Relaxed structures from a DFT study of these cases:
- tetrakis(ethylmethylamido)hafnium adsorbed on a full inhibitor layer of bis(dimethylamino)dimethylsilane (bound by SiMe2(NMe2)2 → SiC6H17N2* + ½ H2; 1.9 per nm²) on bare Ru(0001)
- the reaction Hf(NEtMe)4 → C12H31HfN4* + H* (by C-H scission; Hf(NEtMe)4 = tetrakis(ethylmethylamido)hafnium) at a full inhibitor layer of bis(dimethylamino)dimethylsilane (bound by SiMe2(NMe2)2 → SiC6H17N2* + ½ H2; 1.9 per nm²) on bare Ru(0001)
- the reaction Hf(NEtMe)4 → Hf(NEtMe)3* + NEtMe* (Hf(NEtMe)4 = tetrakis(ethylmethylamido)hafnium) at a full inhibitor layer of bis(dimethylamino)dimethylsilane (bound by SiMe2(NMe2)2 → SiC6H17N2* + ½ H2; 1.9 per nm²) on bare Ru(0001)
- the reaction [C6H17N2Si]* + Hf(NEtMe)4 → NEtMe* + [C6H17N2Si]Hf(NEtMe)3* (Hf(NEtMe)4 = tetrakis(ethylmethylamido)hafnium) at a full inhibitor layer of bis(dimethylamino)dimethylsilane (bound by SiMe2(NMe2)2 → SiC6H17N2* + ½ H2; 1.9 per nm²) on bare Ru(0001)
- tetrakis(ethylmethylamido)hafnium adsorbed on a full inhibitor layer of bis(dimethylamino)dimethylsilane (bound by SiMe2(NMe2)2 → SiC6H17N2* + ½ H2; 1.9 per nm²), less one molecule per cell, on bare Ru(0001)
- the reaction Hf(NEtMe)4 → C12H31HfN4* + H* (by C-H scission; Hf(NEtMe)4 = tetrakis(ethylmethylamido)hafnium) at a full inhibitor layer of bis(dimethylamino)dimethylsilane (bound by SiMe2(NMe2)2 → SiC6H17N2* + ½ H2; 1.9 per nm²), less one molecule per cell, on bare Ru(0001)
- the reaction Hf(NEtMe)4 → Hf(NEtMe)3* + NEtMe* (Hf(NEtMe)4 = tetrakis(ethylmethylamido)hafnium) at a full inhibitor layer of bis(dimethylamino)dimethylsilane (bound by SiMe2(NMe2)2 → SiC6H17N2* + ½ H2; 1.9 per nm²), less one molecule per cell, on bare Ru(0001)
- the reaction [C6H17N2Si]* + Hf(NEtMe)4 → NEtMe* + [C6H17N2Si]Hf(NEtMe)3* (Hf(NEtMe)4 = tetrakis(ethylmethylamido)hafnium) at a full inhibitor layer of bis(dimethylamino)dimethylsilane (bound by SiMe2(NMe2)2 → SiC6H17N2* + ½ H2; 1.9 per nm²), less one molecule per cell, on bare Ru(0001)

They can include metastable forms and reference structures, such as a clean host or a free molecule. Learned potentials proposed many of the starting structures, and made any amorphous part.

A slab (C30H83HfN10Ru100Si3), relaxed in r2SCAN+rVV10 with the first 50 atoms held:
227
Lattice="13.485 0 0 -6.7425 11.6784 0 0 0 32.5" pbc="T T F"
Ru 0 1.557 6
Ru 2.697 1.557 6
Ru 5.394 1.557 6
Ru 8.091 1.557 6
Ru 10.788 1.557 6
Ru -1.349 3.893 6
Ru 1.348 3.893 6
Ru 4.045 3.893 6
Ru 6.742 3.893 6
Ru 9.439 3.893 6
Ru -2.697 6.229 6
Ru 0 6.229 6
Ru 2.697 6.229 6
Ru 5.394 6.229 6
Ru 8.091 6.229 6
Ru -4.046 8.564 6
Ru -1.349 8.564 6
Ru 1.348 8.564 6
Ru 4.045 8.564 6
Ru 6.742 8.564 6
Ru -5.394 10.9 6
Ru -2.697 10.9 6
Ru 0 10.9 6
Ru 2.697 10.9 6
Ru 5.394 10.9 6
Ru 1.348 0.779 8.126
Ru 4.045 0.779 8.126
Ru 6.742 0.779 8.126
Ru 9.439 0.779 8.126
Ru 12.136 0.779 8.126
Ru 0 3.114 8.126
Ru 2.697 3.114 8.126
Ru 5.394 3.114 8.126
Ru 8.091 3.114 8.126
Ru 10.788 3.114 8.126
Ru -1.349 5.45 8.126
Ru 1.348 5.45 8.126
Ru 4.045 5.45 8.126
Ru 6.742 5.45 8.126
Ru 9.439 5.45 8.126
Ru -2.697 7.786 8.126
Ru 0 7.786 8.126
Ru 2.697 7.786 8.126
Ru 5.394 7.786 8.126
Ru 8.091 7.786 8.126
Ru -4.046 10.121 8.126
Ru -1.349 10.121 8.126
Ru 1.348 10.121 8.126
Ru 4.045 10.121 8.126
Ru 6.742 10.121 8.126
Ru 2.69 1.555 10.247
Ru 5.394 1.56 10.246
Ru 8.087 1.555 10.238
Ru 8.086 6.225 10.248
Ru -1.35 8.584 10.214
Ru -5.399 10.907 10.236
Ru 2.698 10.901 10.245
Ru 5.393 10.902 10.248
Ru -0.009 1.563 10.272
Ru 10.801 1.558 10.255
Ru -1.341 3.881 10.254
Ru 1.345 3.888 10.264
Ru 4.058 3.893 10.258
Ru 6.732 3.9 10.271
Ru 9.445 3.89 10.251
Ru -2.701 6.226 10.252
Ru 0.004 6.232 10.255
Ru 2.705 6.221 10.251
Ru 5.397 6.219 10.254
Ru -4.051 8.563 10.25
Ru 1.347 8.56 10.261
Ru 4.041 8.565 10.256
Ru 6.741 8.566 10.252
Ru -2.683 10.901 10.252
Ru -0.012 10.896 10.253
Ru 4.043 0.742 12.284
Ru 6.747 0.736 12.287
Ru 1.392 0.773 12.283
Ru 9.4 0.762 12.268
Ru 2.681 3.095 12.275
Ru 8.101 3.102 12.265
Ru 10.741 3.114 12.346
Ru -1.355 5.439 12.279
Ru 1.353 5.474 12.278
Ru 9.445 5.467 12.279
Ru -2.717 7.787 12.317
Ru -0.001 7.788 12.325
Ru 2.683 7.796 12.296
Ru 5.382 7.825 12.276
Ru 8.11 7.817 12.28
Ru -4.089 10.146 12.286
Ru 1.384 10.133 12.306
Ru 4.03 10.084 12.29
Ru 6.761 10.092 12.283
Ru 12.136 0.733 12.372
Ru 0.021 3.134 12.412
Ru 5.41 3.088 12.365
Ru 4.02 5.467 12.361
Ru 6.774 5.49 12.38
Ru -1.352 10.119 12.41
C -1.427 8.655 13.972
H -0.544 7.893 14.132
H -2.372 7.956 14.115
C 10.432 3.006 14.475
H -1.38 5.064 14.547
C 3.888 5.571 14.523
N 12.139 0.579 14.64
H 3.347 2.859 14.586
N 5.443 3.029 14.612
H 0.758 0.291 14.714
N -0.164 3.314 14.74
N 6.808 5.701 14.653
H 5.73 7.554 14.695
H 7.497 7.696 14.728
H 4.258 10.475 14.73
H 10.035 0.279 14.825
H 6.385 1.17 14.768
H 4.221 1.325 14.755
H 9.558 2.415 14.766
H 7.503 2.535 14.789
H 0.355 5.359 14.828
H 8.898 5.858 14.811
H 6.54 10.501 14.823
H 10.299 4.006 14.897
H 2.966 5.105 14.879
H 3.842 6.615 14.854
H 1.669 10.105 14.896
H -3.737 10.328 14.868
H 8.272 4.218 15.008
C 6.533 2.192 15.143
C 4.2 2.378 15.061
C -0.489 4.713 15.092
C 6.646 7.104 15.094
C 4.23 11.496 15.142
C 6.589 11.552 15.144
H 1.456 2.029 15.192
Si 11.929 2.278 15.183
Si 5.376 4.747 15.171
C 8.082 5.257 15.24
H 1.793 3.757 15.312
C 1.05 2.986 15.507
H 1.572 7.74 15.558
H 0.557 11.257 15.655
Si -1.34 9.177 15.787
C 1.145 10.359 15.84
H 2.85 0.093 15.869
C -3.541 10.733 15.87
H 6.522 2.161 16.241
H 4.087 2.42 16.155
H -0.685 4.819 16.17
H 6.631 7.165 16.193
N -2.122 10.677 16.178
H 4.257 11.423 16.239
H 6.643 11.576 16.243
H 8.084 5.398 16.331
N 0.301 9.279 16.296
H -1.875 6.795 16.432
C 1.056 8.054 16.483
H 0.854 2.975 16.587
H -3.26 7.862 16.569
H -4.159 10.178 16.595
H 1.911 10.591 16.594
C -2.181 7.795 16.746
H 0.403 7.242 16.802
C 5.516 4.617 17.041
C 11.873 2.208 17.071
H 5.467 9.257 17.067
H 1.816 8.191 17.26
H 3.711 9.234 17.299
H 10.895 1.831 17.381
H 6.369 4.016 17.362
H 4.574 0.624 17.508
H -0.855 1.573 17.538
H -1.512 3.209 17.5
H 4.618 4.177 17.478
H 2.688 5.531 17.462
H 5.634 5.6 17.504
H 4.624 7.745 17.454
C -1.843 11.255 17.484
C 4.656 8.822 17.675
H -0.775 11.221 17.699
H -2.014 7.884 17.824
H 1.056 5.395 18.132
H 7.456 9.103 18.222
H 8.785 6.988 18.252
H -2.368 10.735 18.303
H 3.194 11.194 18.325
C 2.119 5.291 18.364
H 2.3 4.243 18.614
H 8.005 4.846 18.835
H -4.386 9.387 18.808
H 5.647 10.974 18.837
C 8.155 8.889 19.034
N 4.85 9.048 19.094
H 2.396 7.252 19.206
C 8.383 7.397 19.194
C 3.563 11.174 19.353
C 2.506 6.21 19.522
C 4.902 10.449 19.462
N 7.201 6.654 19.588
H 10.402 0.531 19.688
C 7.539 5.252 19.747
H 6.655 4.645 19.948
H 9.18 7.236 19.943
H 7.755 9.336 19.95
N 3.856 6.021 20.021
H 2.808 10.68 19.968
H 4.105 3.893 20.068
Hf 5.367 7.392 20.148
H 1.788 6.06 20.347
H 5.26 10.516 20.494
H 8.256 5.099 20.568
C 4.028 4.768 20.731
H 4.941 4.788 21.338
H 3.193 4.585 21.425
H 3.093 8.808 21.48
H 7.733 7.818 22
N 5.64 8.023 22.075
H 2.957 7.245 22.291
C 3.202 8.298 22.443
C 6.952 8.165 22.679
H 7.167 9.213 22.939
C 4.607 8.461 22.996
H 2.469 8.726 23.128
H 4.774 9.521 23.253
H 7.034 7.581 23.608
H 4.69 7.908 23.946

A slab (C30H83HfN10Ru100Si3), relaxed in r2SCAN+rVV10 with the first 50 atoms held:
227
Lattice="13.485 0 0 -6.7425 11.6784 0 0 0 32.5" pbc="T T F"
Ru 0 1.557 6
Ru 2.697 1.557 6
Ru 5.394 1.557 6
Ru 8.091 1.557 6
Ru 10.788 1.557 6
Ru -1.349 3.893 6
Ru 1.348 3.893 6
Ru 4.045 3.893 6
Ru 6.742 3.893 6
Ru 9.439 3.893 6
Ru -2.697 6.229 6
Ru 0 6.229 6
Ru 2.697 6.229 6
Ru 5.394 6.229 6
Ru 8.091 6.229 6
Ru -4.046 8.564 6
Ru -1.349 8.564 6
Ru 1.348 8.564 6
Ru 4.045 8.564 6
Ru 6.742 8.564 6
Ru -5.394 10.9 6
Ru -2.697 10.9 6
Ru 0 10.9 6
Ru 2.697 10.9 6
Ru 5.394 10.9 6
Ru 1.348 0.779 8.126
Ru 4.045 0.779 8.126
Ru 6.742 0.779 8.126
Ru 9.439 0.779 8.126
Ru 12.136 0.779 8.126
Ru 0 3.114 8.126
Ru 2.697 3.114 8.126
Ru 5.394 3.114 8.126
Ru 8.091 3.114 8.126
Ru 10.788 3.114 8.126
Ru -1.349 5.45 8.126
Ru 1.348 5.45 8.126
Ru 4.045 5.45 8.126
Ru 6.742 5.45 8.126
Ru 9.439 5.45 8.126
Ru -2.697 7.786 8.126
Ru 0 7.786 8.126
Ru 2.697 7.786 8.126
Ru 5.394 7.786 8.126
Ru 8.091 7.786 8.126
Ru -4.046 10.121 8.126
Ru -1.349 10.121 8.126
Ru 1.348 10.121 8.126
Ru 4.045 10.121 8.126
Ru 6.742 10.121 8.126
Ru 2.691 1.556 10.247
Ru 5.394 1.56 10.246
Ru 8.088 1.554 10.238
Ru 8.086 6.225 10.25
Ru -1.35 8.583 10.211
Ru -5.4 10.907 10.236
Ru 2.698 10.9 10.245
Ru 5.393 10.902 10.247
Ru -0.01 1.562 10.272
Ru 10.802 1.558 10.255
Ru -1.342 3.88 10.254
Ru 1.346 3.888 10.261
Ru 4.057 3.893 10.26
Ru 6.73 3.9 10.27
Ru 9.445 3.891 10.253
Ru -2.702 6.226 10.253
Ru 0.002 6.232 10.254
Ru 2.705 6.221 10.251
Ru 5.397 6.219 10.255
Ru -4.05 8.563 10.251
Ru 1.346 8.561 10.261
Ru 4.042 8.565 10.258
Ru 6.742 8.566 10.253
Ru -2.683 10.9 10.252
Ru -0.012 10.895 10.254
Ru 4.041 0.747 12.287
Ru 6.747 0.73 12.285
Ru 1.393 0.775 12.282
Ru 9.403 0.76 12.267
Ru 2.68 3.093 12.275
Ru 8.102 3.104 12.263
Ru -1.356 5.441 12.279
Ru 1.353 5.476 12.276
Ru 9.446 5.469 12.281
Ru -2.715 7.789 12.318
Ru -0.005 7.791 12.322
Ru 2.682 7.797 12.298
Ru 5.382 7.824 12.278
Ru 8.112 7.818 12.28
Ru -4.089 10.146 12.286
Ru 1.385 10.132 12.304
Ru 4.027 10.083 12.29
Ru 6.761 10.093 12.284
Ru 12.137 0.733 12.372
Ru 0.021 3.133 12.406
Ru 5.406 3.087 12.365
Ru 10.741 3.112 12.351
Ru 4.02 5.463 12.363
Ru 6.777 5.488 12.383
Ru -1.351 10.12 12.41
C -1.43 8.665 13.98
H -0.555 7.895 14.131
H -2.382 7.976 14.123
C 10.453 3.014 14.486
H -1.351 5.067 14.545
C 3.892 5.544 14.522
N 12.147 0.582 14.641
N 5.497 3.02 14.61
H 0.765 0.272 14.71
H 6.532 1.205 14.723
H 7.58 2.622 14.656
H 3.412 2.756 14.711
N -0.142 3.31 14.721
N 6.811 5.704 14.659
H 5.698 7.538 14.669
H 7.463 7.712 14.719
H 4.25 10.489 14.734
H 10.042 0.301 14.823
H 4.36 1.262 14.782
H 9.58 2.426 14.786
H 0.39 5.352 14.795
H 8.895 5.911 14.844
H -3.67 10.452 14.833
H 6.53 10.492 14.816
H 10.323 4.017 14.903
H 2.98 5.065 14.885
H 3.834 6.585 14.864
H 1.648 10.364 15.007
C 6.651 2.239 15.077
C 4.312 2.305 15.119
H 8.308 4.261 15.065
C -0.453 4.711 15.075
C 6.619 7.108 15.081
C 4.231 11.51 15.145
C 6.591 11.542 15.141
H 1.457 2 15.177
Si 11.952 2.282 15.186
H 1.84 3.72 15.208
Si 5.387 4.735 15.172
C 8.088 5.298 15.273
H 1.661 7.932 15.33
C 1.085 2.98 15.463
Si -1.313 9.176 15.797
C -3.509 10.758 15.874
H 0.514 11.351 15.944
H 2.891 0.119 15.959
C 1.136 10.457 15.983
H 6.719 2.222 16.175
H 4.277 2.313 16.219
H -0.628 4.819 16.157
H 6.591 7.181 16.179
N -2.102 10.662 16.225
H 4.254 11.439 16.241
H 6.647 11.563 16.239
C 1.135 8.083 16.289
N 0.334 9.293 16.283
H 8.068 5.458 16.361
H 0.923 3.021 16.549
H -1.788 6.78 16.455
H 0.512 7.207 16.474
H -4.159 10.147 16.522
H -3.203 7.808 16.578
C -2.122 7.775 16.757
H 1.905 10.601 16.757
C 5.496 4.612 17.047
H 5.494 9.107 16.974
C 11.929 2.224 17.075
H 1.887 8.125 17.084
H 3.744 9.17 17.233
H 10.976 1.807 17.412
H 6.272 3.925 17.393
H -0.759 1.635 17.534
H -1.496 3.235 17.488
H 4.547 4.277 17.471
H 2.613 5.579 17.505
H 5.713 5.582 17.504
H 4.605 0.553 17.618
H 4.622 7.68 17.564
C 4.684 8.777 17.644
C -1.86 11.172 17.567
H -1.96 7.878 17.835
H -0.807 11.077 17.832
H 0.964 5.587 18.145
H 7.499 9.064 18.101
H 8.739 6.9 18.273
H -2.448 10.646 18.336
C 2.015 5.442 18.409
H 5.842 10.988 18.492
H 2.13 4.409 18.745
H -4.335 9.305 18.686
H 4.097 11.097 18.662
H 7.841 4.836 18.949
C 8.181 8.867 18.932
N 4.896 9.199 19.018
H 2.365 7.449 19.105
C 4.995 10.636 19.11
C 8.338 7.379 19.182
C 2.427 6.429 19.5
N 7.113 6.718 19.589
C 7.378 5.311 19.827
H 7.795 9.386 19.814
H 6.459 4.759 20.036
N 3.759 6.223 20.038
H 9.112 7.225 19.955
Hf 5.311 7.549 20.129
H 3.918 4.096 20.222
H 1.692 6.374 20.322
H 11.992 0.554 20.528
C 5.163 11.144 20.528
H 8.067 5.165 20.673
C 3.866 5.011 20.829
H 6.056 10.726 20.996
H 4.306 10.869 21.145
H 3.01 4.906 21.514
H 4.767 5.033 21.452
H 3.011 8.909 21.573
H 7.693 7.951 21.941
N 5.599 8.129 22.068
H 2.926 7.327 22.353
C 3.166 8.378 22.519
C 6.924 8.28 22.642
H 7.132 9.328 22.911
C 4.589 8.546 23.023
H 2.458 8.783 23.244
H 4.758 9.604 23.291
H 7.034 7.687 23.563
H 4.707 7.981 23.962

A slab (C30H83HfN10Ru100Si3), relaxed in r2SCAN+rVV10 with the first 50 atoms held:
227
Lattice="13.485 0 0 -6.7425 11.6784 0 0 0 32.5" pbc="T T F"
Ru 0 1.557 6
Ru 2.697 1.557 6
Ru 5.394 1.557 6
Ru 8.091 1.557 6
Ru 10.788 1.557 6
Ru -1.349 3.893 6
Ru 1.348 3.893 6
Ru 4.045 3.893 6
Ru 6.742 3.893 6
Ru 9.439 3.893 6
Ru -2.697 6.229 6
Ru 0 6.229 6
Ru 2.697 6.229 6
Ru 5.394 6.229 6
Ru 8.091 6.229 6
Ru -4.046 8.564 6
Ru -1.349 8.564 6
Ru 1.348 8.564 6
Ru 4.045 8.564 6
Ru 6.742 8.564 6
Ru -5.394 10.9 6
Ru -2.697 10.9 6
Ru 0 10.9 6
Ru 2.697 10.9 6
Ru 5.394 10.9 6
Ru 1.348 0.779 8.126
Ru 4.045 0.779 8.126
Ru 6.742 0.779 8.126
Ru 9.439 0.779 8.126
Ru 12.136 0.779 8.126
Ru 0 3.114 8.126
Ru 2.697 3.114 8.126
Ru 5.394 3.114 8.126
Ru 8.091 3.114 8.126
Ru 10.788 3.114 8.126
Ru -1.349 5.45 8.126
Ru 1.348 5.45 8.126
Ru 4.045 5.45 8.126
Ru 6.742 5.45 8.126
Ru 9.439 5.45 8.126
Ru -2.697 7.786 8.126
Ru 0 7.786 8.126
Ru 2.697 7.786 8.126
Ru 5.394 7.786 8.126
Ru 8.091 7.786 8.126
Ru -4.046 10.121 8.126
Ru -1.349 10.121 8.126
Ru 1.348 10.121 8.126
Ru 4.045 10.121 8.126
Ru 6.742 10.121 8.126
Ru 2.692 1.554 10.234
Ru 8.091 1.558 10.232
Ru 10.796 1.561 10.247
Ru 1.348 3.89 10.246
Ru 9.446 3.893 10.248
Ru 5.405 6.218 10.242
Ru -1.346 8.564 10.234
Ru 1.331 8.555 10.23
Ru 6.748 8.565 10.239
Ru -5.397 10.904 10.231
Ru 2.689 10.898 10.245
Ru -0.009 1.561 10.268
Ru 5.397 1.556 10.256
Ru -1.341 3.885 10.253
Ru 4.065 3.894 10.253
Ru 6.737 3.903 10.27
Ru -2.695 6.226 10.255
Ru -0.004 6.237 10.256
Ru 2.703 6.228 10.264
Ru 8.086 6.224 10.269
Ru -4.049 8.574 10.251
Ru 4.041 8.563 10.257
Ru -2.715 10.892 10.257
Ru -0.004 10.897 10.266
Ru 5.39 10.906 10.25
Ru 6.76 0.747 12.276
Ru 1.376 0.804 12.292
Ru 4.049 0.772 12.281
Ru 9.404 0.775 12.267
Ru 2.706 3.083 12.261
Ru 8.111 3.114 12.267
Ru 10.756 3.152 12.333
Ru 4.024 5.434 12.321
Ru -1.35 5.492 12.282
Ru 1.348 5.452 12.267
Ru 9.444 5.47 12.288
Ru -2.688 7.762 12.282
Ru 2.676 7.8 12.31
Ru 5.4 7.812 12.279
Ru 8.118 7.803 12.28
Ru -1.359 10.149 12.288
Ru 1.338 10.125 12.341
Ru 4.078 10.109 12.268
Ru 6.703 10.084 12.297
Ru 12.106 0.764 12.366
Ru 0.046 3.109 12.379
Ru 5.412 3.068 12.369
Ru 6.756 5.489 12.392
Ru 0.014 7.806 12.411
Ru -4.002 10.078 12.465
H -5.418 10.904 13.264
C 1.202 8.525 14.083
H 2.279 8.093 14.164
H 1.398 9.675 14.186
C 3.726 5.214 14.43
H 5.17 7.358 14.444
H 7.732 3.017 14.533
C 10.56 3.385 14.459
H 9.779 0.783 14.601
N 11.915 0.751 14.621
N 5.624 2.96 14.634
H 2.943 4.48 14.634
C -3.497 10.084 14.576
H 7.036 1.403 14.741
N 0.04 3.185 14.68
H -0.831 5.123 14.696
H 0.93 5.107 14.715
N 6.587 5.768 14.694
H 6.87 7.862 14.692
H -2.486 9.698 14.734
H 3.773 10.851 14.746
H 4.789 1.042 14.758
H 1.541 1.685 14.797
H 10.577 4.431 14.785
H -1.695 7.677 14.75
H -3.458 11.156 14.796
H 0.429 0.13 14.942
H 9.64 2.948 14.857
H 3.387 6.156 14.864
H 3.629 2.35 14.991
C 6.941 2.455 15.04
H 8.611 6.271 14.956
C 6.106 7.14 14.989
H 5.974 10.526 14.976
C 10.61 0.222 15.054
C 0.038 4.601 15.1
C 4.639 2.027 15.217
Si 11.96 2.466 15.152
Si 5.279 4.639 15.168
H -5.496 9.713 15.261
C 6.17 11.563 15.272
C 1.18 2.544 15.367
H 1.99 3.264 15.438
H 8.23 4.619 15.432
C 7.857 5.637 15.437
H -4.43 8.33 15.407
C -4.477 9.416 15.545
H -2.162 6.264 15.694
H -0.829 11.091 15.696
C -1.745 7.278 15.769
Si 0.845 8.331 15.962
H 10.523 0.275 16.146
H 7.089 2.526 16.13
H 5.906 7.275 16.064
H 1.621 11.552 16.14
H 0.043 4.693 16.192
H 4.775 1.932 16.303
H 3.313 8.101 16.286
H 0.926 2.242 16.39
N -0.432 7.251 16.369
H -2.453 7.881 16.357
H 6.099 11.641 16.361
H 7.722 5.962 16.478
H -1.566 9.792 16.647
C -0.747 10.509 16.628
H 2.483 6.613 16.729
H 1.788 0.041 16.794
C 2.419 7.703 16.776
N 0.533 9.847 16.752
H -3.197 11.557 16.865
C 11.885 2.459 17.043
C 5.254 4.577 17.047
N -4.27 9.711 16.982
H 2.559 10.322 17.013
C 1.587 10.812 16.953
H 9.984 5.829 17.243
C -4.136 11.138 17.248
H 10.87 2.203 17.359
H -1.414 3.471 17.415
H 4.454 3.916 17.391
H 5.027 5.569 17.438
H 6.187 4.246 17.511
H 5.252 9.812 17.526
H -0.888 11.201 17.469
H -0.914 1.787 17.564
C -0.489 6.762 17.734
H -0.841 5.722 17.756
H 2.457 8.001 17.827
H 1.428 11.363 17.891
H 6.685 10.671 18.121
H 9.006 4.682 18.172
H 0.492 6.793 18.21
H 4.901 7.526 18.205
C 9.695 5.54 18.253
H -1.186 7.348 18.347
H -4.16 11.331 18.325
C 5.939 9.913 18.381
Hf -4.865 8.618 18.634
N 6.59 8.657 18.693
H -2.884 5.174 18.754
H -2.213 9.56 18.792
N 9.079 6.645 18.947
H 6.187 6.651 19.031
C 5.648 7.602 19.012
H 5.361 10.316 19.224
C -2.052 9.42 19.867
H -2.057 8.349 20.077
H -1.052 9.802 20.083
H 7.938 5.386 20.187
C 8.607 6.259 20.278
C 4.905 7.781 20.335
N -4.454 9.714 20.329
H 4.321 8.702 20.353
H 4.213 6.95 20.491
H -3.006 11.226 20.559
H 7.983 7.068 20.685
C -3.112 10.132 20.686
H 10.358 5.149 20.952
H 7.05 9.982 20.971
H 5.604 7.805 21.174
C -5.423 10.279 21.246
C 9.707 5.957 21.291
H -5.381 11.38 21.256
H -3.166 6.845 21.461
H -2.931 9.941 21.757
H 9.274 5.653 22.246
H -5.242 9.946 22.28
